Relaxed structures from a DFT study of gaseous AlMe2(SiCl3); name: dimethyl(trichlorosilyl)aluminium

They can include metastable forms and fragments. An ion may have rearranged or come apart. Learned potentials proposed many of the starting structures.

The neutral form of AlMe2(SiCl3) (1 Al, 2 C, 3 Cl, 6 H and 1 Si atoms, singlet), relaxed in ωB97X-D3(BJ):
13
pbc="F F F"
Al 0.281 0.162 0.076
C 1.537 0.546 -1.356
H 1.864 -0.391 -1.839
H 2.437 1.082 -1.015
H 1.057 1.147 -2.148
C 0.512 0.487 1.978
H -0.269 1.176 2.346
H 0.386 -0.449 2.551
H 1.494 0.915 2.236
Cl -3.422 -0.255 0.564
Si -1.826 -0.894 -0.565
Cl -2.342 -0.593 -2.532
Cl -1.708 -2.935 -0.298

The cation of AlMe2(SiCl3) (1 Al, 2 C, 3 Cl, 6 H and 1 Si atoms, charge +1, doublet), relaxed in ωB97X-D3(BJ):
13
pbc="F F F"
Al 0.681 0.383 -0.031
C 2.263 0.588 -1.081
H 2.541 -0.364 -1.563
H 3.113 0.921 -0.465
H 2.111 1.328 -1.885
C -0.105 0.495 1.713
H -1.081 1.009 1.702
H -0.257 -0.506 2.15
H 0.559 1.053 2.393
Cl -2.044 -2.556 0.605
Si -2.68 -0.893 -0.327
Cl -4.124 -1.21 -1.668
Cl -0.977 -0.248 -1.544

The anion of AlMe2(SiCl3) (1 Al, 2 C, 3 Cl, 6 H and 1 Si atoms, charge -1, doublet), relaxed in ωB97X-D3(BJ):
13
pbc="F F F"
Al -0.114 -0.858 0.128
C 1.756 -0.686 0.815
H 1.788 -0.572 1.913
H 2.367 -1.57 0.556
H 2.252 0.199 0.374
C -0.271 -0.806 -1.865
H 0.186 -1.696 -2.333
H 0.247 0.084 -2.272
H -1.322 -0.76 -2.199
Cl -1.423 1.311 3.065
Si -1.355 1.113 0.972
Cl -0.719 3.055 0.399
Cl -3.392 1.184 0.445

The neutral form of AlMe(SiCl3) (1 Al, 1 C, 3 Cl, 3 H and 1 Si atoms, doublet), relaxed in ωB97X-D3(BJ):
9
pbc="F F F"
Al 1.27 -0.057 0.461
C 1.189 0.771 -1.312
H 0.717 0.07 -2.012
H 0.546 1.658 -1.264
H 2.157 1.066 -1.72
Cl -1.726 -2.167 0.064
Si -0.94 -0.722 1.3
Cl -0.971 -1.488 3.2
Cl -2.242 0.869 1.282

The cation of AlMe(SiCl3) (1 Al, 1 C, 3 Cl, 3 H and 1 Si atoms, charge +1, singlet), relaxed in ωB97X-D3(BJ):
9
pbc="F F F"
Al -0.186 0.113 -0.2
C -1.409 0.871 -1.452
H -1.114 1.895 -1.705
H -2.42 0.897 -1.033
H -1.432 0.281 -2.373
Cl 2.881 0.463 1.583
Si 1.371 -0.85 1.41
Cl 1.969 -2.609 0.65
Cl 0.339 -1.06 3.12

The anion of AlMe(SiCl3) (1 Al, 1 C, 3 Cl, 3 H and 1 Si atoms, charge -1, singlet), relaxed in ωB97X-D3(BJ):
9
pbc="F F F"
Al -0.028 -0.928 -1.613
C -1.587 -0.596 -0.346
H -1.376 -0.955 0.671
H -2.496 -1.099 -0.695
H -1.811 0.476 -0.255
Cl 3.43 0.996 -0.426
Si 1.44 0.445 0.045
Cl 1.74 -0.633 1.851
Cl 0.687 2.294 0.768
